Relaxed structures: R-3m Sb2Te2Se(0001) on Fd-3m Si(111)

7 cells of Sb2Te2Se(0001) on 9 of Si(111), with [1-540] along [10-1]; the film is strained by +3.7% and +3.7% in the plane and −4.2% along its normal. The learned potential PET-MAD placed the film on the substrate, for up to three pairs of terminations. DFT then relaxed up to 6 Å on each side of the interface, with the rest of the substrate held and the rest of the film rigid, and the same atoms of each slab alone.

The interface (9 H, 42 Sb, 21 Se, 144 Si and 42 Te atoms), relaxed in r2SCAN+rVV10:
258
Lattice="11.5209 0 0 -5.7604 9.9774 0 0 0 67.2" pbc="T T F"
H 0.012 0.006 7.152
H 3.852 0.006 7.152
H 7.692 0.006 7.152
H -1.909 3.332 7.152
H 1.932 3.332 7.152
H 5.772 3.332 7.152
H -3.829 6.657 7.152
H 0.012 6.657 7.152
H 3.852 6.657 7.152
Si 0.009 0.004 8.646
Si 3.849 0.004 8.646
Si 7.689 0.004 8.646
Si -1.911 3.33 8.646
Si 1.929 3.33 8.646
Si 5.769 3.33 8.646
Si -3.832 6.656 8.646
Si 0.009 6.656 8.646
Si 3.849 6.656 8.646
Si 1.928 1.111 9.402
Si 5.768 1.111 9.402
Si 9.608 1.111 9.402
Si 0.008 4.437 9.402
Si 3.848 4.437 9.402
Si 7.688 4.437 9.402
Si -1.912 7.763 9.402
Si 1.928 7.763 9.402
Si 5.768 7.763 9.402
Si 1.929 1.112 11.751
Si 5.77 1.112 11.751
Si 9.61 1.112 11.751
Si 0.009 4.438 11.751
Si 3.85 4.438 11.751
Si 7.69 4.438 11.751
Si -1.911 7.764 11.751
Si 1.929 7.764 11.751
Si 5.77 7.764 11.751
Si 0.01 2.22 12.531
Si 3.85 2.22 12.531
Si 7.69 2.22 12.531
Si -1.91 5.546 12.531
Si 1.93 5.546 12.531
Si 5.77 5.546 12.531
Si -3.831 8.872 12.531
Si 0.01 8.872 12.531
Si 3.85 8.872 12.531
Si 0 2.217 14.878
Si 3.84 2.217 14.878
Si 7.681 2.217 14.878
Si -1.92 5.543 14.878
Si 1.92 5.543 14.878
Si 5.76 5.543 14.878
Si -3.84 8.869 14.878
Si 0 8.869 14.878
Si 3.84 8.869 14.878
Si 0 0 15.662
Si 3.84 0 15.662
Si 7.681 0 15.662
Si -1.92 3.326 15.662
Si 1.92 3.326 15.662
Si 5.76 3.326 15.662
Si -3.84 6.652 15.662
Si 0 6.652 15.662
Si 3.84 6.652 15.662
Si 0 0 18.013
Si 3.84 0 18.013
Si 7.681 0 18.013
Si -1.92 3.326 18.013
Si 1.92 3.326 18.013
Si 5.76 3.326 18.013
Si -3.84 6.652 18.013
Si 0 6.652 18.013
Si 3.84 6.652 18.013
Si 1.92 1.109 18.797
Si 5.76 1.109 18.797
Si 9.601 1.109 18.797
Si 0 4.434 18.797
Si 3.84 4.434 18.797
Si 7.681 4.434 18.797
Si -1.92 7.76 18.797
Si 1.92 7.76 18.797
Si 5.76 7.76 18.797
Si 1.92 1.109 21.149
Si 5.76 1.109 21.149
Si 9.601 1.109 21.149
Si 0 4.434 21.149
Si 3.84 4.434 21.149
Si 7.681 4.434 21.149
Si -1.92 7.76 21.149
Si 1.92 7.76 21.149
Si 5.76 7.76 21.149
Si 0 2.217 21.933
Si 3.84 2.217 21.933
Si 7.681 2.217 21.933
Si -1.92 5.543 21.933
Si 1.92 5.543 21.933
Si 5.76 5.543 21.933
Si -3.84 8.869 21.933
Si 0 8.869 21.933
Si 3.84 8.869 21.933
Si 0 2.217 24.284
Si 3.84 2.217 24.284
Si 7.681 2.217 24.284
Si -1.92 5.543 24.284
Si 1.92 5.543 24.284
Si 5.76 5.543 24.284
Si -3.84 8.869 24.284
Si 0 8.869 24.284
Si 3.84 8.869 24.284
Si 0 0 25.068
Si 3.84 0 25.068
Si 7.681 0 25.068
Si -1.92 3.326 25.068
Si 1.92 3.326 25.068
Si 5.76 3.326 25.068
Si -3.84 6.652 25.068
Si 0 6.652 25.068
Si 3.84 6.652 25.068
Si 7.684 0.031 27.425
Si 1.881 3.319 27.425
Si 5.731 3.313 27.421
Si 9.599 3.326 27.435
Si -3.81 6.622 27.422
Si 0.02 6.681 27.426
Si 3.857 6.658 27.407
Si -5.743 9.96 27.428
Si -1.928 9.972 27.43
Si 1.915 1.107 28.236
Si 5.745 1.104 28.227
Si 9.627 1.107 28.226
Si 3.799 4.44 28.154
Si 7.654 4.397 28.218
Si -0.023 4.471 28.224
Si 5.798 7.728 28.184
Si -1.908 7.756 28.223
Si 1.959 7.796 28.183
Si 3.766 4.41 30.485
Si 5.877 7.721 30.535
Si 1.92 7.821 30.526
Si 1.976 1.066 30.601
Si 5.688 1.064 30.583
Si 9.644 1.098 30.613
Si 7.605 4.403 30.593
Si -0.001 4.506 30.601
Si -1.895 7.818 30.575
Si 7.651 2.145 31.274
Si 0.062 2.263 31.28
Si 5.654 5.494 31.304
Si -2.002 5.57 31.274
Si 1.923 5.635 31.324
Si 3.946 8.817 31.269
Si 3.831 2.257 31.419
Si -3.793 8.855 31.48
Si 0.029 8.855 31.465
Te 4.657 4.174 33.726
Te 1.106 6.989 33.727
Te 4.946 8.617 33.679
Te 7.651 1.534 33.838
Te 0.375 2.676 33.838
Te -2.751 5.768 33.792
Te -2.08 9.943 33.806
Sb 5.2 1.873 35.532
Sb 9.447 3.356 35.47
Sb 2.038 4.817 35.481
Sb 6.021 6.077 35.489
Sb 2.782 8.977 35.52
Sb 1.27 0.355 35.622
Sb -1.204 7.683 35.559
Se 3.639 6.656 36.986
Se 10.162 0.864 37.138
Se 2.697 2.144 37.121
Se 6.963 4.054 37.067
Se -0.297 5.152 37.108
Se -3.786 8.122 37.337
Se 0.323 9.393 37.329
Sb 7.756 1.399 38.939
Sb 0.35 2.825 38.939
Sb 4.465 4.25 38.939
Sb -2.942 5.676 38.939
Sb 1.173 7.101 38.939
Sb 5.288 8.526 38.939
Sb -2.119 9.952 38.939
Te 1.172 0.448 40.603
Te 5.287 1.873 40.603
Te 9.401 3.298 40.603
Te 1.995 4.724 40.603
Te 6.11 6.149 40.603
Te -1.297 7.574 40.603
Te 2.818 9 40.603
Te 10.225 0.921 43.581
Te 2.818 2.346 43.581
Te 6.933 3.772 43.581
Te -0.473 5.197 43.581
Te 3.641 6.622 43.581
Te -3.765 8.048 43.581
Te 0.35 9.473 43.581
Sb 7.756 1.396 45.246
Sb 0.35 2.821 45.246
Sb 4.465 4.247 45.246
Sb -2.942 5.672 45.246
Sb 1.173 7.097 45.246
Sb 5.288 8.523 45.246
Sb -2.119 9.948 45.246
Se 1.173 0.448 46.946
Se 5.288 1.873 46.946
Se 9.402 3.298 46.946
Se 1.996 4.723 46.946
Se 6.111 6.149 46.946
Se -1.296 7.574 46.946
Se 2.819 9 46.946
Sb 10.225 0.924 48.65
Sb 2.819 2.35 48.65
Sb 6.933 3.775 48.65
Sb -0.473 5.2 48.65
Sb 3.642 6.626 48.65
Sb -3.764 8.051 48.65
Sb 0.35 9.476 48.65
Te 7.755 1.398 50.314
Te 0.349 2.823 50.314
Te 4.464 4.249 50.314
Te -2.942 5.674 50.314
Te 1.172 7.099 50.314
Te 5.287 8.525 50.314
Te -2.119 9.95 50.314
Te 1.173 0.446 53.292
Te 5.287 1.871 53.292
Te 9.402 3.297 53.292
Te 1.995 4.722 53.292
Te 6.11 6.147 53.292
Te -1.296 7.573 53.292
Te 2.818 8.998 53.292
Sb 10.225 0.921 54.957
Sb 2.819 2.346 54.957
Sb 6.933 3.771 54.957
Sb -0.473 5.197 54.957
Sb 3.642 6.622 54.957
Sb -3.765 8.047 54.957
Sb 0.35 9.473 54.957
Se 7.757 1.405 56.674
Se 0.351 2.83 56.674
Se 4.465 4.256 56.674
Se -2.941 5.681 56.674
Se 1.174 7.106 56.674
Se 5.289 8.532 56.674
Se -2.118 9.957 56.674
Sb 1.174 0.453 58.402
Sb 5.289 1.878 58.402
Sb 9.403 3.303 58.402
Sb 1.997 4.729 58.402
Sb 6.112 6.154 58.402
Sb -1.295 7.579 58.402
Sb 2.82 9.005 58.402
Te 10.228 0.927 60.054
Te 2.822 2.353 60.054
Te 6.936 3.778 60.054
Te -0.47 5.203 60.054
Te 3.645 6.629 60.054
Te -3.762 8.054 60.054
Te 0.353 9.479 60.054

The strained slab of R-3m Sb2Te2Se(0001) alone (42 Sb, 21 Se and 42 Te atoms), relaxed in r2SCAN+rVV10:
105
Lattice="11.5209 0 0 -5.7604 9.9774 0 0 0 40.32" pbc="T T F"
Te 7.768 1.392 7.05
Te 0.362 2.818 7.05
Te 4.476 4.243 7.05
Te -2.93 5.668 7.05
Te 1.185 7.094 7.05
Te 5.299 8.519 7.05
Te -2.107 9.944 7.05
Sb 1.181 0.441 8.712
Sb 5.296 1.866 8.712
Sb 9.41 3.291 8.712
Sb 2.004 4.717 8.712
Sb 6.119 6.142 8.712
Sb -1.288 7.567 8.712
Sb 2.827 8.993 8.712
Se 10.235 0.917 10.431
Se 2.829 2.342 10.431
Se 6.943 3.767 10.431
Se -0.463 5.193 10.431
Se 3.651 6.618 10.431
Se -3.755 8.043 10.431
Se 0.36 9.469 10.431
Sb 7.762 1.391 12.15
Sb 0.356 2.816 12.15
Sb 4.471 4.241 12.15
Sb -2.936 5.667 12.15
Sb 1.179 7.092 12.15
Sb 5.293 8.517 12.15
Sb -2.113 9.943 12.15
Te 1.178 0.439 13.814
Te 5.293 1.864 13.814
Te 9.407 3.289 13.814
Te 2.001 4.715 13.814
Te 6.115 6.14 13.814
Te -1.291 7.566 13.814
Te 2.824 8.991 13.814
Te 10.23 0.912 16.792
Te 2.824 2.337 16.792
Te 6.939 3.763 16.792
Te -0.467 5.188 16.792
Te 3.647 6.613 16.792
Te -3.759 8.039 16.792
Te 0.355 9.464 16.792
Sb 7.762 1.387 18.457
Sb 0.356 2.812 18.457
Sb 4.471 4.238 18.457
Sb -2.936 5.663 18.457
Sb 1.179 7.088 18.457
Sb 5.293 8.514 18.457
Sb -2.113 9.939 18.457
Se 1.179 0.439 20.157
Se 5.293 1.864 20.157
Se 9.408 3.289 20.157
Se 2.002 4.715 20.157
Se 6.116 6.14 20.157
Se -1.29 7.565 20.157
Se 2.825 8.991 20.157
Sb 10.231 0.915 21.862
Sb 2.825 2.341 21.862
Sb 6.939 3.766 21.862
Sb -0.467 5.191 21.862
Sb 3.648 6.617 21.862
Sb -3.759 8.042 21.862
Sb 0.356 9.468 21.862
Te 7.761 1.389 23.525
Te 0.355 2.814 23.525
Te 4.47 4.24 23.525
Te -2.937 5.665 23.525
Te 1.178 7.091 23.525
Te 5.293 8.516 23.525
Te -2.114 9.941 23.525
Te 1.178 0.437 26.503
Te 5.293 1.862 26.503
Te 9.408 3.288 26.503
Te 2.001 4.713 26.503
Te 6.116 6.138 26.503
Te -1.29 7.564 26.503
Te 2.824 8.989 26.503
Sb 10.231 0.912 28.169
Sb 2.825 2.337 28.169
Sb 6.939 3.763 28.169
Sb -0.467 5.188 28.169
Sb 3.648 6.613 28.169
Sb -3.759 8.039 28.169
Sb 0.356 9.464 28.169
Se 7.763 1.396 29.885
Se 0.357 2.821 29.885
Se 4.471 4.247 29.885
Se -2.935 5.672 29.885
Se 1.18 7.097 29.885
Se 5.294 8.523 29.885
Se -2.112 9.948 29.885
Sb 1.18 0.444 31.613
Sb 5.294 1.869 31.613
Sb 9.409 3.294 31.613
Sb 2.003 4.72 31.613
Sb 6.117 6.145 31.613
Sb -1.289 7.57 31.613
Sb 2.826 8.996 31.613
Te 10.234 0.918 33.265
Te 2.828 2.344 33.265
Te 6.942 3.769 33.265
Te -0.464 5.194 33.265
Te 3.65 6.62 33.265
Te -3.756 8.045 33.265
Te 0.359 9.47 33.265
